Relaxed structures from a DFT study of these cases:
- B on Si's site with added H near the interface of amorphous SiO2 on amorphous InGaZnO4 (model 2)
- B on Si's site near the interface of amorphous SiO2 on amorphous InGaZnO4 (model 2)

They can include metastable forms and reference structures, such as a clean host or a free molecule. Learned potentials proposed many of the starting structures, and made any amorphous part.

A periodic cell (BGa20HIn20O150Si34Zn20, charge +2), relaxed in r2SCAN:
246
Lattice="11 0 0 0 11 0 0 0 26.7144" pbc="T T T"
In 0.02 9.053 0.093
Zn 9.025 1.185 0.225
O 6.991 1.411 0.156
O 3.548 9.052 0.189
O 7.253 3.898 0.512
Zn 10.729 3.541 0.603
O 6.694 6.856 0.738
Zn 5.891 0.109 0.923
O 6.843 9.449 0.904
Ga 2.577 10.533 1.13
O 9.758 10.599 1.064
Zn 2.664 7.583 1.259
O 9.788 7.921 1.397
Zn 2.358 2.571 1.685
O 3.948 6.246 1.694
O 4.259 0.057 1.817
O 9.551 2.43 1.797
O 1.466 9.203 1.842
O 1.026 4.09 2.012
O 9.071 5.366 2.042
O 1.653 0.867 2.21
Zn 10.715 6.553 2.324
In 8.473 9.251 2.324
Zn 10.569 0.766 2.475
In 7.893 3.45 2.572
In 5.721 6.659 2.587
O 1.496 6.859 2.927
O 3.503 3.313 2.985
In 2.83 5.249 3.186
O 6.618 2.039 3.419
O 7.466 7.649 3.463
Ga 4.597 10.266 3.483
O 6.761 5.078 3.629
O 8.985 10.877 3.566
Ga 1.625 8.608 3.662
O 3.54 8.774 3.727
In 0.066 3.628 3.791
Ga 8.504 5.998 3.802
O 6.412 10.203 3.768
Zn 4.812 2.401 4.015
O 0.142 1.636 4.231
Zn 1.937 0.877 4.323
O 9.147 4.07 4.384
O 4.439 6.256 4.414
O 10.087 6.723 4.407
O 3.89 0.622 4.527
Ga 7.343 0.705 4.485
O 0.898 10.038 4.645
O 1.545 4.672 5.06
Zn 6.916 8.668 5.139
Zn 10.073 0.026 5.194
Ga 5.745 5.153 5.317
Ga 3.729 7.72 5.45
O 1.795 7.799 5.542
O 4.583 3.646 5.606
O 8.674 1.327 5.7
O 5.059 9.017 5.96
O 8.402 9.557 6.048
Ga 2.77 3.657 6.113
In 0.24 6.352 6.133
O 6.643 6.75 6.125
O 6.225 0.971 6.239
O 2.299 1.851 6.2
In 9.041 3.293 6.41
O 7.054 4.245 6.392
In 4.365 0.036 6.534
Ga 1.113 9.488 6.487
O 10.998 0.001 6.928
O 3.968 6.692 7.031
O 9.547 5.341 7.111
Zn 6.133 2.731 7.244
Ga 7.739 5.825 7.32
O 2.71 9.911 7.274
Zn 7.887 0.434 7.355
Ga 0.88 1.537 7.396
O 10.871 3.061 7.433
Zn 5.56 7.747 7.508
O 10.886 8.344 7.456
Ga 9.061 8.853 7.59
O 2.806 4.128 7.881
O 7.995 2.324 8.132
O 1.068 6.109 8.189
Ga 2.965 5.978 8.371
O 8.199 7.424 8.36
O 4.432 0.664 8.584
Zn 0.023 4.519 8.732
Zn 3.37 2.53 8.848
O 8.373 10.15 8.766
O 1.698 1.482 9.048
O 5.378 3.111 8.979
O 5.414 8.79 9.032
O 7.179 5.266 9.055
Ga 0.662 7.842 9.246
In 3.532 9.747 9.204
O 2.569 7.778 9.56
Ga 8.585 2.715 9.828
O 4.154 5.781 9.817
Ga 8.7 6.183 9.828
Ga 5.652 4.691 9.932
O 0.482 9.598 10.049
O 9.972 1.528 10.08
Zn 9.8 10.592 10.059
O 9.472 4.397 10.165
O 10.316 7.086 10.232
In 6.992 8.939 10.338
In 5.283 1.369 10.456
Ga 0.694 2.008 10.483
O 3.694 2.691 10.812
O 1.025 3.836 10.798
O 7.332 2.156 11.09
O 3.481 10.631 11.081
Ga 3.703 7.111 11.154
O 7.878 7.127 11.193
O 6.061 10.632 11.301
O 8.69 9.754 11.519
Ga 2.721 3.962 11.635
O 5.921 4.764 11.748
In 1.56 10.123 11.757
O 5.316 7.902 11.866
Zn 10.536 4.648 11.95
O 0.892 1.113 12.057
O 2.981 5.712 12.243
In 9.649 7.983 12.253
O 2.721 8.3 12.303
In 7.544 0.375 12.512
Zn 6.947 3.415 12.687
O 10.811 6.331 12.78
In 6.707 6.428 12.805
In 4.404 9.688 12.807
Zn 1.484 7.064 13.203
O 0.298 9.072 13.316
O 2.6 3.412 13.39
O 6.153 1.884 13.466
O 8.117 4.77 13.507
O 10.343 3.477 13.618
O 9.042 0.734 13.769
In 0.957 2.11 13.845
O 8.178 7.665 13.841
O 2.421 10.532 13.809
O 5.743 10.522 14.161
In 3.473 5.056 14.273
O 5.286 6.204 14.402
Si 1.133 9.864 14.507
Si 9.144 4.072 14.601
Si 5.744 1.036 14.812
O 0.142 0.049 15.046
Si 9.502 0.032 15.103
O 2.176 6.505 15.064
O 4.269 1.487 15.336
O 8.233 2.993 15.36
Si 8.167 8.154 15.389
O 8.835 9.622 15.427
O 4.041 8.232 15.588
O 1.672 2.347 15.685
Si 5.296 7.206 15.716
O 9.824 4.994 15.77
O 6.611 8.089 15.845
O 1.454 8.913 15.759
O 6.834 1.194 15.994
Si 3.185 2.347 16.15
O 3.814 3.953 16.144
Si 2.539 7.761 16.053
O 9.228 1.011 16.411
B 7.924 2.044 16.376
O 8.97 7.291 16.47
O 5.029 6.185 16.938
H 9.944 1.252 17.02
Si 9.352 5.846 17.079
Si 4.596 4.707 17.421
O 2.57 7.497 17.626
O 3.107 1.92 17.691
O 8.001 2.486 17.725
O 5.847 3.826 17.814
O 8.093 5.147 17.818
O 10.482 6.099 18.208
O 0.644 0.785 18.434
Si 7.37 3.801 18.376
O 3.581 4.805 18.645
Si 1.963 1.75 18.81
Si 2.566 7.881 19.203
O 1.352 3.165 19.282
O 9.813 9.762 19.31
O 2.984 9.418 19.471
Si 10.815 0.019 19.634
Si 10.831 6.52 19.741
O 1.099 7.514 19.741
O 2.829 1.043 19.981
O 7.363 3.78 20.003
O 3.618 6.996 20.033
Si 3.794 5.404 20.147
O 9.905 1.11 20.433
O 9.679 7.403 20.484
Si 2.542 10.558 20.541
O 0.141 5.143 20.557
O 0.944 10.448 20.645
Si 1.256 3.97 20.687
O 5.28 5.188 20.665
Si 9.265 8.959 20.662
O 7.678 9.017 21.037
O 2.677 4.673 21.051
Si 6.535 4.389 21.266
O 0.973 2.84 21.813
Si 9.38 0.56 21.876
O 9.811 9.946 21.897
O 7.761 0.505 22
O 3.176 10.443 21.995
O 7.431 5.416 22.119
O 5.914 3.234 22.222
Si 7.223 9.975 22.293
O 5.633 9.848 22.387
O 10.04 1.492 23.018
Si 4.376 10.608 23.039
Si 0.465 2.25 23.213
O 4.832 1.119 23.354
O 9.649 4.941 23.382
Si 8.275 5.818 23.434
O 8.848 7.351 23.373
Si 5.316 2.633 23.576
O 7.819 9.657 23.782
O 1.396 1.201 24.058
O 3.978 3.391 24.174
O 0.507 3.471 24.267
O 0.943 6.016 24.305
Si 8.876 8.597 24.405
O 3.878 9.946 24.426
Si 10.793 4.887 24.492
O 6.462 2.767 24.736
O 7.507 5.551 24.809
O 3.219 7.365 24.846
O 10.291 9.156 24.892
Si 2.059 6.381 25.418
Si 4.011 8.673 25.396
O 5.597 8.339 25.473
Si 1.219 1.272 25.676
Si 3.481 3.533 25.702
O 8.187 8.047 25.814
O 2.762 4.963 25.932
O 10.214 4.915 26.037
O 10.802 1.835 26.231
O 2.397 2.368 26.27
Si 6.366 2.862 26.348
O 1.537 10.818 26.315
O 1.302 7.153 26.63
Si 6.758 8.209 26.555
O 4.771 3.165 26.665
In 8.327 5.699 26.696

A periodic cell (BGa20HIn20O150Si34Zn20), relaxed in r2SCAN:
246
Lattice="11 0 0 0 11 0 0 0 26.7144" pbc="T T T"
In 8.358 5.731 0.035
O 6.986 1.411 0.139
In 0.004 9.034 0.079
Zn 9.028 1.157 0.234
O 3.538 9.051 0.165
O 7.258 3.909 0.508
Zn 10.722 3.52 0.62
O 6.692 6.87 0.732
O 6.832 9.458 0.898
Zn 5.907 0.135 0.988
O 9.757 10.555 0.994
Ga 2.555 10.524 1.12
Zn 2.666 7.565 1.253
O 9.761 7.841 1.332
Zn 2.355 2.567 1.724
O 3.963 6.245 1.699
O 4.242 0.044 1.806
O 9.534 2.409 1.78
O 1.454 9.181 1.823
O 1.012 4.085 2.017
O 9.058 5.337 2.065
O 1.636 0.861 2.159
Zn 10.712 6.544 2.343
In 8.509 9.241 2.284
Zn 10.572 0.742 2.447
In 7.897 3.443 2.583
In 5.723 6.671 2.6
O 1.49 6.839 2.949
O 3.532 3.336 2.969
In 2.846 5.256 3.205
O 6.604 2.015 3.369
O 7.469 7.651 3.457
Ga 4.567 10.27 3.484
O 8.943 10.84 3.544
O 6.752 5.076 3.644
Ga 1.626 8.596 3.649
O 3.533 8.764 3.72
In 0.071 3.627 3.811
Ga 8.494 5.993 3.819
O 6.372 10.201 3.759
Zn 4.818 2.409 4.025
O 0.167 1.652 4.247
Zn 1.922 0.843 4.269
Ga 7.364 0.683 4.436
O 9.147 4.079 4.394
O 4.439 6.273 4.429
O 10.071 6.734 4.418
O 3.862 0.64 4.501
O 0.92 10.028 4.624
O 1.547 4.659 5.085
Zn 6.887 8.692 5.122
Zn 10.088 0.113 5.156
Ga 5.736 5.158 5.334
Ga 3.718 7.734 5.466
O 4.57 3.661 5.6
O 1.789 7.794 5.552
O 8.632 1.362 5.655
O 5.031 9.035 5.97
Ga 2.77 3.639 6.143
In 0.244 6.357 6.126
O 6.644 6.754 6.133
O 8.313 9.585 6.099
O 6.173 0.984 6.241
O 2.364 1.822 6.287
In 9.03 3.269 6.411
O 7.044 4.247 6.412
In 4.3 0.095 6.526
Ga 1.09 9.502 6.472
O 10.986 10.994 6.934
O 3.969 6.702 7.046
O 9.55 5.333 7.125
Zn 7.858 0.413 7.296
Zn 6.147 2.712 7.269
Ga 7.732 5.819 7.331
O 2.691 9.9 7.277
Ga 0.887 1.51 7.414
O 10.887 3.048 7.41
O 10.867 8.342 7.449
Zn 5.564 7.772 7.499
Ga 9.046 8.861 7.584
O 2.807 4.139 7.902
O 8.039 2.299 8.132
O 1.064 6.12 8.193
Ga 2.967 5.976 8.378
O 8.197 7.426 8.366
O 4.417 0.643 8.599
Zn 10.979 4.535 8.665
O 8.368 10.151 8.786
Zn 3.337 2.526 8.866
O 5.398 3.097 9.003
O 1.663 1.459 9.087
O 7.184 5.269 9.075
O 5.41 8.754 9.067
Ga 0.655 7.839 9.236
In 3.537 9.741 9.194
O 2.566 7.775 9.576
Ga 8.593 2.725 9.813
O 4.155 5.78 9.832
Ga 8.705 6.196 9.828
Ga 5.647 4.675 9.93
Zn 9.825 10.6 10.029
O 0.489 9.592 10.053
O 9.955 1.533 10.159
O 9.489 4.407 10.155
O 10.319 7.091 10.242
In 7.032 8.972 10.301
In 5.283 1.382 10.427
Ga 0.686 2.014 10.515
O 3.682 2.663 10.846
O 1.031 3.825 10.87
O 7.346 2.183 11.099
O 3.486 10.61 11.087
Ga 3.696 7.116 11.154
O 7.878 7.145 11.195
O 6.081 10.649 11.302
O 8.718 9.764 11.522
Ga 2.74 3.941 11.661
O 5.911 4.773 11.761
In 1.567 10.119 11.76
Zn 10.559 4.692 11.941
O 5.301 7.896 11.896
O 0.898 1.104 12.088
In 9.659 7.978 12.248
O 2.978 5.708 12.251
O 2.71 8.294 12.322
In 7.608 0.419 12.446
Zn 6.933 3.423 12.685
In 6.7 6.445 12.793
In 4.421 9.697 12.79
O 10.773 6.332 12.858
Zn 1.467 7.052 13.182
O 0.287 9.097 13.328
O 2.619 3.422 13.434
O 6.197 1.862 13.476
O 8.091 4.772 13.543
O 10.334 3.476 13.627
O 9.041 0.728 13.792
In 0.962 2.131 13.849
O 8.158 7.681 13.848
O 2.426 10.536 13.831
O 5.707 10.503 14.201
In 3.484 5.085 14.264
O 5.298 6.215 14.428
Si 1.134 9.871 14.513
Si 9.14 4.067 14.606
Si 5.758 1.021 14.81
O 0.143 0.046 15.081
Si 9.506 0.023 15.117
O 2.179 6.503 15.082
O 4.29 1.52 15.329
O 8.241 2.987 15.386
Si 8.161 8.156 15.393
O 8.838 9.617 15.46
O 4.041 8.237 15.623
O 1.672 2.337 15.704
Si 5.299 7.217 15.736
O 9.83 4.976 15.788
O 1.452 8.916 15.77
O 6.613 8.1 15.883
O 6.834 1.184 16.013
Si 3.195 2.362 16.136
Si 2.534 7.762 16.056
O 3.815 3.972 16.15
O 9.224 0.995 16.437
B 7.922 2.034 16.387
O 8.963 7.279 16.47
H 9.964 1.282 16.993
O 5.038 6.198 16.966
Si 9.359 5.841 17.078
Si 4.601 4.715 17.422
O 2.554 7.491 17.635
O 3.135 1.936 17.684
O 7.997 2.477 17.744
O 5.855 3.837 17.818
O 8.115 5.144 17.848
O 10.498 6.112 18.201
O 0.668 0.791 18.42
Si 7.375 3.799 18.386
O 3.592 4.802 18.655
Si 1.984 1.76 18.792
Si 2.571 7.88 19.204
O 1.365 3.17 19.273
O 9.838 9.762 19.288
O 2.99 9.418 19.466
Si 10.832 0.026 19.613
Si 10.838 6.52 19.736
O 1.111 7.509 19.765
O 2.849 1.05 19.964
O 7.357 3.78 20.013
O 3.63 7.001 20.033
Si 3.799 5.407 20.153
O 9.914 1.116 20.402
O 0.137 5.136 20.546
O 9.684 7.408 20.469
Si 2.556 10.569 20.53
Si 9.277 8.966 20.64
O 0.958 10.464 20.634
Si 1.258 3.968 20.682
O 5.278 5.189 20.687
O 7.689 9.03 21.003
O 2.671 4.685 21.05
Si 6.53 4.376 21.283
Si 9.385 0.57 21.847
O 0.978 2.831 21.797
O 9.822 9.959 21.867
O 7.765 0.513 21.954
O 3.195 10.46 21.978
O 5.901 3.206 22.21
O 7.417 5.389 22.154
Si 7.234 9.983 22.268
O 5.644 9.848 22.354
O 10.036 1.503 22.987
Si 4.392 10.599 23.032
Si 0.466 2.251 23.207
O 8.801 7.362 23.343
O 4.861 1.1 23.367
O 9.655 4.963 23.383
Si 8.269 5.821 23.462
Si 5.324 2.623 23.585
O 7.843 9.685 23.749
O 1.391 1.198 24.04
O 3.979 3.374 24.163
O 0.505 3.478 24.242
O 0.954 6.008 24.292
Si 8.875 8.6 24.389
O 3.876 9.92 24.392
Si 10.795 4.89 24.499
O 6.476 2.783 24.728
O 7.535 5.562 24.849
O 3.228 7.352 24.821
O 10.311 9.105 24.849
Si 2.069 6.373 25.408
Si 4.008 8.663 25.39
O 5.594 8.335 25.456
Si 1.221 1.263 25.669
Si 3.482 3.518 25.698
O 8.169 8.084 25.792
O 2.774 4.954 25.911
O 10.225 4.907 26.039
O 10.802 1.836 26.203
O 2.4 2.36 26.244
Si 6.379 2.869 26.35
O 1.544 10.803 26.276
O 4.779 3.161 26.648
O 1.313 7.14 26.613
Si 6.748 8.223 26.552

A periodic cell (BGa20HIn20O150Si34Zn20), relaxed in r2SCAN:
246
Lattice="11 0 0 0 11 0 0 0 26.7144" pbc="T T T"
In 8.435 5.787 0.088
In 0.056 9.021 0.076
Zn 9.075 1.135 0.237
O 7.027 1.425 0.169
O 3.563 9.065 0.179
O 7.297 3.934 0.509
Zn 10.748 3.509 0.624
O 6.732 6.902 0.742
O 6.836 9.482 0.936
Zn 5.935 0.177 1.048
O 9.8 10.522 0.986
Ga 2.582 10.531 1.136
Zn 2.707 7.565 1.265
O 9.787 7.772 1.285
Zn 2.385 2.558 1.718
O 3.988 6.228 1.701
O 4.26 0.052 1.848
O 9.562 2.392 1.791
O 1.476 9.181 1.835
O 1.027 4.065 2.04
O 9.084 5.313 2.094
O 1.656 0.862 2.184
In 8.548 9.188 2.251
Zn 10.746 6.512 2.359
Zn 10.605 0.716 2.453
In 7.905 3.434 2.564
In 5.747 6.645 2.601
O 3.587 3.326 2.931
O 1.526 6.826 2.944
In 2.872 5.23 3.213
O 6.612 1.986 3.34
O 7.494 7.628 3.447
Ga 4.571 10.274 3.53
O 8.976 10.814 3.488
O 6.765 5.054 3.671
Ga 1.653 8.577 3.662
O 3.552 8.76 3.739
In 0.072 3.57 3.818
Ga 8.503 5.97 3.838
O 6.376 10.191 3.798
Zn 4.826 2.381 4.047
Ga 7.437 0.644 4.325
Zn 1.922 0.818 4.307
O 0.146 1.599 4.283
O 9.14 4.04 4.392
O 4.457 6.268 4.428
O 10.099 6.696 4.401
O 3.871 0.628 4.562
O 0.917 9.996 4.648
O 1.546 4.619 5.086
Zn 6.883 8.651 5.12
Zn 10.055 0.011 5.184
Ga 5.717 5.136 5.363
Ga 3.74 7.711 5.487
O 1.816 7.758 5.547
O 8.581 1.3 5.647
O 4.529 3.658 5.562
O 8.436 9.483 5.935
O 5.053 9.008 5.999
In 0.268 6.321 6.102
Ga 2.762 3.591 6.15
O 6.648 6.728 6.151
O 2.334 1.776 6.302
O 6.111 1.021 6.428
In 8.97 3.248 6.377
O 6.975 4.208 6.492
Ga 1.112 9.468 6.487
In 4.279 0.088 6.624
O 10.976 10.948 6.981
O 9.516 5.332 7.094
O 3.994 6.631 7.054
Zn 7.798 0.441 7.297
O 10.847 3.041 7.344
O 2.711 9.815 7.296
Ga 0.845 1.508 7.408
Ga 7.701 5.787 7.371
O 10.891 8.284 7.425
Zn 6.128 2.695 7.494
Zn 5.548 7.75 7.539
Ga 9.073 8.795 7.462
O 2.832 4.048 7.917
O 8.085 2.334 8.15
O 1.078 6.069 8.168
Ga 2.985 5.885 8.376
O 8.183 7.448 8.361
Zn 10.923 4.54 8.581
O 8.46 10.159 8.616
O 4.282 0.616 8.73
Zn 3.331 2.427 8.912
O 1.516 1.469 9.118
O 7.159 5.288 9.139
O 5.415 8.741 9.109
Ga 0.691 7.791 9.22
O 5.413 2.99 9.252
In 3.498 9.693 9.267
O 2.591 7.679 9.554
Zn 10.069 10.575 9.646
Ga 8.592 2.873 9.799
O 4.091 5.652 9.879
Ga 8.683 6.289 9.855
O 0.73 9.632 9.883
Ga 5.646 4.632 10.033
O 9.526 4.515 10.081
In 7.153 9.107 10.151
O 9.838 1.478 10.271
O 10.316 7.171 10.254
Ga 0.612 2.008 10.588
In 5.046 1.257 10.848
O 3.43 2.542 10.888
O 0.927 3.809 10.933
O 6.518 10.862 11.074
Ga 3.567 6.991 11.155
O 7.807 7.248 11.205
O 3.543 10.501 11.226
O 7.575 2.522 11.259
O 9.012 9.782 11.26
Ga 2.621 3.872 11.736
In 1.479 10.142 11.779
In 8.274 0.644 11.911
Zn 10.499 4.748 11.902
O 5.829 4.809 11.853
O 5.069 7.762 12.003
O 0.785 1.109 12.181
O 2.833 5.64 12.304
In 9.568 8.053 12.303
O 2.415 8.18 12.251
Zn 6.811 3.415 12.812
In 6.611 6.492 12.82
O 10.571 6.35 12.902
In 4.092 9.355 12.991
O 5.593 1.912 13.067
Zn 1.325 6.897 13.195
O 0.057 9.271 13.334
O 2.487 3.369 13.508
O 10.297 3.66 13.672
O 7.918 4.804 13.703
O 8.815 0.971 13.822
O 2.323 10.387 13.848
O 8.014 7.803 13.872
In 0.758 2.162 13.979
O 5.397 10.424 14.019
In 3.394 5.011 14.321
Si 5.401 0.977 14.397
O 5.18 6.146 14.476
Si 0.958 9.886 14.539
Si 9.162 4.335 14.654
O 0.201 0.223 15.146
O 2.025 6.421 15.097
Si 8.182 0.528 15.231
O 4.073 1.467 15.211
O 6.677 1.133 15.397
Si 7.928 8.372 15.393
O 8.236 9.931 15.423
O 3.86 8.167 15.572
O 8.538 3.245 15.681
O 9.8 5.413 15.71
O 1.234 8.848 15.744
O 1.567 2.483 15.817
Si 5.135 7.154 15.767
O 6.429 8.044 15.927
Si 2.343 7.715 16.037
H 0.232 0.421 16.095
Si 3.114 2.342 16.137
O 3.855 3.893 16.201
O 8.982 1.126 16.543
O 8.922 7.688 16.473
B 8.706 2.442 16.77
O 4.873 6.171 17.025
Si 9.348 6.237 17.035
Si 4.721 4.613 17.43
O 6.134 3.885 17.601
O 2.389 7.511 17.62
O 3.158 1.809 17.653
O 8.117 5.534 17.841
O 8.523 2.906 18.041
O 10.525 6.405 18.137
O 0.73 0.712 18.397
Si 7.531 4.133 18.409
Si 2.019 1.701 18.782
O 3.904 4.519 18.797
O 1.403 3.127 19.223
Si 2.561 7.86 19.188
O 9.85 9.738 19.299
O 3.01 9.383 19.488
Si 10.851 0.002 19.59
Si 10.841 6.569 19.726
O 3.696 6.928 19.819
O 1.169 7.47 19.891
O 2.874 1.023 19.98
O 7.278 4.128 20.002
Si 3.822 5.372 20.181
O 9.953 1.111 20.379
O 0.046 5.086 20.376
O 9.702 7.415 20.52
Si 2.567 10.542 20.544
Si 1.206 3.964 20.6
O 0.969 10.442 20.631
Si 9.291 8.973 20.667
O 2.563 4.767 20.979
O 5.161 5.297 21.026
O 7.703 9.036 21.026
Si 6.516 4.522 21.384
Si 9.407 0.588 21.826
O 0.951 2.864 21.759
O 7.785 0.537 21.916
O 9.836 9.977 21.879
O 3.207 10.441 21.996
O 6.037 3.223 22.229
O 7.427 5.51 22.242
Si 7.254 10.016 22.27
O 5.665 9.866 22.362
O 10.047 1.525 22.97
Si 4.414 10.623 23.035
Si 0.477 2.274 23.182
O 4.89 1.134 23.324
O 9.686 5.024 23.406
O 8.859 7.438 23.39
Si 8.32 5.906 23.524
Si 5.396 2.639 23.581
O 7.867 9.757 23.758
O 1.409 1.223 24.017
O 4.053 3.403 24.154
O 0.522 3.496 24.223
O 0.998 6.023 24.294
Si 8.906 8.69 24.416
O 3.918 9.974 24.419
Si 10.835 4.913 24.511
O 6.535 2.775 24.74
O 3.259 7.395 24.81
O 7.603 5.64 24.917
O 10.347 9.194 24.863
Si 2.12 6.394 25.399
Si 4.036 8.7 25.399
O 5.619 8.362 25.467
Si 1.26 1.281 25.651
Si 3.536 3.538 25.685
O 8.196 8.189 25.817
O 2.837 4.98 25.893
O 10.281 4.917 26.057
O 10.839 1.839 26.199
O 2.437 2.387 26.22
O 1.599 10.832 26.277
Si 6.426 2.881 26.359
O 4.823 3.169 26.643
O 1.362 7.153 26.61
Si 6.768 8.261 26.568

A periodic cell (BGa20HIn20O150Si34Zn20), relaxed in r2SCAN:
246
Lattice="11 0 0 0 11 0 0 0 26.7144" pbc="T T T"
In 8.458 5.796 0.093
In 0.071 9.023 0.076
Zn 9.09 1.137 0.236
O 7.042 1.431 0.174
O 3.58 9.062 0.182
O 7.31 3.943 0.514
Zn 10.766 3.508 0.62
O 6.747 6.906 0.738
O 6.85 9.487 0.93
O 9.814 10.523 0.984
Zn 5.952 0.182 1.056
Ga 2.596 10.531 1.135
Zn 2.72 7.564 1.264
O 9.798 7.77 1.278
Zn 2.403 2.552 1.72
O 4 6.223 1.691
O 4.273 0.054 1.846
O 9.579 2.394 1.788
O 1.487 9.182 1.832
O 1.048 4.062 2.033
O 9.105 5.312 2.09
O 1.669 0.859 2.185
In 8.559 9.189 2.248
Zn 10.76 6.515 2.356
Zn 10.617 0.714 2.452
In 7.919 3.432 2.562
In 5.759 6.641 2.592
O 3.602 3.323 2.935
O 1.54 6.826 2.936
In 2.882 5.227 3.203
O 6.625 1.984 3.337
O 7.506 7.626 3.437
Ga 4.583 10.27 3.526
O 8.986 10.816 3.48
O 6.78 5.054 3.661
Ga 1.662 8.576 3.658
O 3.562 8.757 3.731
In 0.087 3.566 3.807
Ga 8.517 5.971 3.83
O 6.39 10.188 3.787
Zn 4.84 2.375 4.05
Ga 7.446 0.642 4.325
Zn 1.936 0.818 4.307
O 0.157 1.596 4.281
O 9.157 4.04 4.38
O 4.469 6.265 4.418
O 10.11 6.702 4.392
O 3.886 0.621 4.561
O 0.927 9.995 4.644
O 1.558 4.62 5.073
Zn 6.896 8.647 5.109
Zn 10.063 0.001 5.178
Ga 5.731 5.138 5.352
Ga 3.752 7.709 5.476
O 1.826 7.754 5.538
O 8.597 1.298 5.642
O 4.548 3.655 5.566
O 8.459 9.474 5.912
O 5.067 9.005 5.987
Ga 2.774 3.596 6.139
In 0.276 6.318 6.093
O 6.662 6.733 6.143
O 2.345 1.781 6.281
O 6.125 1.015 6.411
In 8.987 3.249 6.362
O 6.995 4.213 6.468
Ga 1.125 9.462 6.482
In 4.298 0.073 6.621
O 4.007 6.63 7.04
O 10.987 10.943 6.979
O 9.533 5.329 7.073
Zn 7.811 0.454 7.296
O 10.857 3.036 7.335
O 2.725 9.806 7.284
Ga 0.86 1.506 7.387
Ga 7.724 5.79 7.351
O 10.903 8.282 7.422
Ga 9.087 8.794 7.444
Zn 6.131 2.704 7.456
Zn 5.558 7.748 7.531
O 2.83 4.059 7.904
O 8.087 2.342 8.13
O 1.08 6.07 8.158
Ga 2.988 5.9 8.366
O 8.213 7.446 8.354
Zn 10.964 4.522 8.581
O 8.475 10.159 8.598
O 4.288 0.6 8.725
Zn 3.347 2.44 8.893
O 1.544 1.465 9.088
O 7.174 5.289 9.111
O 5.431 8.747 9.095
O 5.416 2.994 9.213
Ga 0.699 7.784 9.217
In 3.495 9.672 9.263
O 2.596 7.667 9.534
Zn 10.107 10.568 9.601
Ga 8.619 2.886 9.764
Ga 8.694 6.286 9.845
O 4.098 5.667 9.86
O 0.758 9.624 9.868
Ga 5.643 4.642 9.976
O 9.543 4.524 10.056
In 7.171 9.116 10.133
O 9.854 1.47 10.217
O 10.341 7.154 10.28
Ga 0.636 1.982 10.563
In 5.011 1.202 10.82
O 3.448 2.546 10.867
O 0.931 3.797 10.88
O 6.557 10.887 11.043
Ga 3.55 6.967 11.17
O 7.807 7.25 11.189
O 9.048 9.774 11.24
O 3.566 10.479 11.225
O 7.649 2.544 11.256
Ga 2.607 3.843 11.737
In 8.335 0.654 11.846
O 5.842 4.845 11.79
In 1.482 10.124 11.787
Zn 10.553 4.738 11.874
O 5.055 7.777 12.008
O 0.793 1.088 12.139
O 2.419 8.154 12.219
O 2.823 5.609 12.298
In 9.573 8.03 12.285
Zn 6.759 3.433 12.699
In 6.571 6.517 12.797
O 5.56 1.94 13.034
O 10.517 6.279 12.953
In 4.079 9.348 13.027
Zn 1.232 7.029 13.246
O 0.133 9.1 13.351
O 2.417 3.334 13.491
O 10.245 3.576 13.717
O 7.866 4.807 13.705
O 8.781 0.948 13.792
O 8.001 7.817 13.842
O 2.335 10.353 13.822
O 5.416 10.455 14.022
In 0.741 2.027 14.063
In 3.268 5 14.336
Si 5.384 1.011 14.361
O 5.124 6.109 14.461
Si 9.147 4.372 14.585
Si 0.921 9.961 14.551
O 0.158 0.268 15.002
O 1.971 6.473 15.104
Si 8.21 0.481 15.2
O 4.09 1.493 15.22
O 6.723 1.244 15.322
H 7.509 2.726 15.291
Si 7.916 8.342 15.373
O 8.174 9.915 15.478
O 3.864 8.165 15.553
O 8.274 3.254 15.672
Si 5.114 7.122 15.743
O 1.605 2.638 15.834
O 9.738 5.261 15.806
O 1.248 8.92 15.768
O 6.43 7.991 15.901
Si 2.329 7.773 16.035
Si 3.122 2.371 16.155
O 3.909 3.902 16.205
O 8.947 7.638 16.404
O 8.936 1.159 16.536
B 8.677 2.424 16.837
O 4.9 6.175 17.036
Si 9.344 6.226 17.065
Si 4.747 4.62 17.437
O 6.173 3.887 17.616
O 2.414 7.532 17.614
O 3.183 1.804 17.658
O 8.101 5.593 17.91
O 8.602 2.996 18.042
O 10.534 6.405 18.14
O 0.747 0.737 18.435
Si 7.54 4.179 18.454
Si 2.038 1.707 18.785
O 3.947 4.517 18.813
O 1.445 3.148 19.224
Si 2.58 7.877 19.182
O 9.87 9.744 19.312
O 3.028 9.396 19.497
Si 10.874 0.011 19.601
Si 10.864 6.577 19.732
O 3.712 6.937 19.812
O 1.188 7.48 19.883
O 2.895 1.035 19.991
O 7.296 4.112 20.036
Si 3.844 5.386 20.186
O 9.957 1.111 20.387
O 0.07 5.093 20.378
O 9.721 7.419 20.525
Si 1.234 3.972 20.602
Si 2.582 10.555 20.553
Si 9.311 8.979 20.677
O 0.984 10.447 20.652
O 2.588 4.782 20.988
O 5.186 5.321 21.031
O 7.721 9.039 21.031
Si 6.523 4.531 21.412
Si 9.421 0.59 21.837
O 0.97 2.871 21.759
O 7.798 0.541 21.926
O 9.85 9.98 21.894
O 3.223 10.447 22.004
O 6.036 3.231 22.242
O 7.444 5.517 22.254
Si 7.268 10.018 22.276
O 5.68 9.867 22.365
O 10.065 1.532 22.975
Si 4.429 10.624 23.041
Si 0.497 2.278 23.182
O 4.909 1.133 23.335
O 9.705 5.026 23.406
O 8.882 7.442 23.393
Si 8.344 5.912 23.533
Si 5.403 2.639 23.595
O 7.879 9.758 23.763
O 1.429 1.226 24.017
O 4.061 3.402 24.162
O 0.544 3.499 24.223
O 1.016 6.027 24.291
Si 8.924 8.696 24.419
O 3.933 9.974 24.424
Si 10.855 4.915 24.511
O 6.546 2.783 24.747
O 3.277 7.394 24.811
O 7.626 5.644 24.924
O 10.364 9.203 24.863
Si 2.135 6.397 25.399
Si 4.053 8.699 25.401
O 5.636 8.362 25.463
Si 1.275 1.28 25.651
Si 3.546 3.54 25.694
O 8.213 8.193 25.817
O 2.846 4.981 25.898
O 10.301 4.919 26.056
O 10.852 1.838 26.195
O 2.45 2.387 26.226
O 1.615 10.831 26.276
Si 6.439 2.887 26.367
O 1.375 7.157 26.607
Si 6.784 8.265 26.565
O 4.835 3.174 26.65
